Relaxed structures from a DFT study of the gas-phase ligand exchange CuI + Zn(C2H5)2 → Cu(C2H5) + Zn(C2H5)I

They can include metastable forms and fragments. Learned potentials proposed many of the starting structures.

A free molecule (2 C, 5 H, 1 I and 1 Zn atoms, singlet), relaxed in ωB97X-D3(BJ):
9
pbc="F F F"
Zn -1.093 -0.297 1.366
C 0.494 0.263 0.385
H 0.664 1.331 0.607
H 1.357 -0.274 0.814
C 0.424 0.037 -1.133
H 1.349 0.371 -1.635
H 0.286 -1.027 -1.385
H -0.411 0.589 -1.594
I -3.071 -0.992 2.574

An intermediate (4 C, 1 Cu, 10 H, 1 I and 1 Zn atoms, singlet), relaxed in ωB97X-D3(BJ):
17
pbc="F F F"
Cu 0.075 -1.322 2.264
I -2.161 -1.99 1.599
Zn -0.378 -0.044 0.359
C -1.039 0.832 -1.264
H -0.331 0.617 -2.084
H -0.988 1.925 -1.112
C -2.46 0.414 -1.664
H -2.529 -0.671 -1.843
H -3.191 0.646 -0.872
H -2.8 0.922 -2.584
C 1.473 -0.012 1.56
H 1.821 -0.262 2.594
H 1.408 1.09 1.611
C 2.56 -0.448 0.562
H 2.672 -1.543 0.539
H 3.547 -0.019 0.804
H 2.319 -0.135 -0.468
